Relaxed structures from a DFT study of SiCl2F adsorbed on Si-terminated ZrSi2(021) (axes c < a < b)

They can include metastable forms and reference structures, such as a clean host or a free molecule. Learned potentials proposed many of the starting structures, and made any amorphous part.

A slab (Cl2FSi37Zr18), relaxed in rev-vdW-DF2 with the first 30 atoms held:
58
Lattice="9.9472 0 0 -3.7619 9.2084 0 0 0 25" pbc="T T F"
Si 2.498 0.55 6
Si 4.559 3.619 6
Si 6.621 6.689 6
Si 7.399 1.712 6.352
Si -0.487 4.781 6.352
Si 1.575 7.851 6.352
Zr 9.669 0.187 7.045
Zr 1.783 3.256 7.045
Zr 3.845 6.326 7.045
Zr 4.782 1.242 7.301
Zr 6.844 4.311 7.301
Zr -1.041 7.381 7.301
Si -0.833 2.787 7.994
Si 1.229 5.856 7.994
Si 3.291 8.926 7.994
Si 2.007 0.879 8.345
Si 4.068 3.949 8.345
Si 6.13 7.018 8.345
Si 5.917 2.707 9.291
Si -1.969 5.777 9.291
Si 0.093 8.846 9.291
Si 8.756 0.8 9.642
Si 0.871 3.869 9.642
Si 2.932 6.939 9.642
Zr 3.141 2.345 10.335
Zr 5.202 5.414 10.335
Zr -2.683 8.484 10.335
Zr 6.14 0.33 10.591
Zr 8.202 3.4 10.591
Zr 0.316 6.469 10.591
Si 0.504 1.888 11.3
Si 2.575 4.96 11.272
Si 4.629 8.018 11.272
Si -0.396 9.175 11.636
Si 5.414 3.058 11.656
Si -2.483 6.11 11.656
Si 7.25 1.825 12.581
Si -0.648 4.877 12.581
Si 1.416 7.958 12.593
Si 2.276 2.966 13.025
Si 4.326 6.003 12.983
Si -3.585 9.049 13.025
Zr 4.597 1.386 13.607
Zr 6.627 4.457 13.647
Zr -1.245 7.498 13.607
Zr -0.406 2.5 13.894
Zr 1.676 5.559 13.867
Zr 3.735 8.623 13.867
Si 1.947 0.919 14.356
Si 3.914 4.102 14.534
Si 5.93 7.103 14.534
Si 7.004 1.946 14.913
Si -0.852 5.058 14.914
Si 1.195 8.106 14.931
F -0.051 2.262 16.41
Si 1.318 1.342 16.545
Cl 2.602 2.475 17.679
Cl -3.008 8.933 17.677

A slab (Cl2FSi37Zr18), relaxed in rev-vdW-DF2 with the first 30 atoms held:
58
Lattice="9.9472 0 0 -3.7619 9.2084 0 0 0 25" pbc="T T F"
Si 2.498 0.55 6
Si 4.559 3.619 6
Si 6.621 6.689 6
Si 7.399 1.712 6.352
Si -0.487 4.781 6.352
Si 1.575 7.851 6.352
Zr 9.669 0.187 7.045
Zr 1.783 3.256 7.045
Zr 3.845 6.326 7.045
Zr 4.782 1.242 7.301
Zr 6.844 4.311 7.301
Zr -1.041 7.381 7.301
Si -0.833 2.787 7.994
Si 1.229 5.856 7.994
Si 3.291 8.926 7.994
Si 2.007 0.879 8.345
Si 4.068 3.949 8.345
Si 6.13 7.018 8.345
Si 5.917 2.707 9.291
Si -1.969 5.777 9.291
Si 0.093 8.846 9.291
Si 8.756 0.8 9.642
Si 0.871 3.869 9.642
Si 2.932 6.939 9.642
Zr 3.141 2.345 10.335
Zr 5.202 5.414 10.335
Zr -2.683 8.484 10.335
Zr 6.14 0.33 10.591
Zr 8.202 3.4 10.591
Zr 0.316 6.469 10.591
Si 0.504 1.879 11.273
Si 2.567 4.958 11.31
Si 4.638 8.032 11.272
Si 5.427 3.035 11.632
Si -2.468 6.127 11.653
Si -0.42 9.177 11.655
Si 7.239 1.819 12.59
Si -0.631 4.893 12.58
Si 1.417 7.941 12.582
Si 2.233 2.902 13.028
Si 4.342 6.044 13.021
Si -3.556 9.069 12.996
Zr 4.577 1.358 13.6
Zr 6.659 4.457 13.595
Zr -1.256 7.526 13.649
Zr -0.393 2.483 13.866
Zr 1.659 5.565 13.923
Zr 3.738 8.632 13.868
Si 4.01 3.999 14.33
Si 1.804 0.968 14.55
Si 5.97 7.165 14.549
Si 7.011 1.972 14.927
Si -0.893 5.014 14.908
Si 1.207 8.135 14.91
Si 3.731 4.258 16.603
Cl 1.941 5.342 16.877
F 4.848 5.136 17.344
Cl 3.562 2.521 17.692

A slab (Cl2FSi37Zr18), relaxed in rev-vdW-DF2 with the first 30 atoms held:
58
Lattice="9.9472 0 0 -3.7619 9.2084 0 0 0 25" pbc="T T F"
Si 2.498 0.55 6
Si 4.559 3.619 6
Si 6.621 6.689 6
Si 7.399 1.712 6.352
Si -0.487 4.781 6.352
Si 1.575 7.851 6.352
Zr 9.669 0.187 7.045
Zr 1.783 3.256 7.045
Zr 3.845 6.326 7.045
Zr 4.782 1.242 7.301
Zr 6.844 4.311 7.301
Zr -1.041 7.381 7.301
Si -0.833 2.787 7.994
Si 1.229 5.856 7.994
Si 3.291 8.926 7.994
Si 2.007 0.879 8.345
Si 4.068 3.949 8.345
Si 6.13 7.018 8.345
Si 5.917 2.707 9.291
Si -1.969 5.777 9.291
Si 0.093 8.846 9.291
Si 8.756 0.8 9.642
Si 0.871 3.869 9.642
Si 2.932 6.939 9.642
Zr 3.141 2.345 10.335
Zr 5.202 5.414 10.335
Zr -2.683 8.484 10.335
Zr 6.14 0.33 10.591
Zr 8.202 3.4 10.591
Zr 0.316 6.469 10.591
Si 0.514 1.891 11.272
Si 2.568 4.948 11.272
Si 4.628 8.027 11.3
Si -2.458 6.106 11.636
Si 5.402 3.04 11.656
Si -0.41 9.197 11.656
Si 7.238 1.807 12.581
Si -0.646 4.888 12.593
Si 1.426 7.964 12.581
Si 2.264 2.934 12.982
Si 4.301 5.979 13.025
Si -3.547 9.105 13.025
Zr 4.565 1.388 13.648
Zr 6.641 4.428 13.607
Zr -1.226 7.525 13.607
Zr -0.385 2.49 13.866
Zr 1.673 5.554 13.866
Zr 3.719 8.638 13.894
Si 6.071 7.058 14.352
Si 1.853 1.033 14.533
Si 3.867 4.033 14.533
Si 7.033 1.987 14.914
Si -0.867 5.037 14.931
Si 1.182 8.085 14.914
F 4.078 8.395 16.419
Si 5.447 7.477 16.542
Cl 4.897 5.852 17.671
Cl -3.204 8.603 17.669
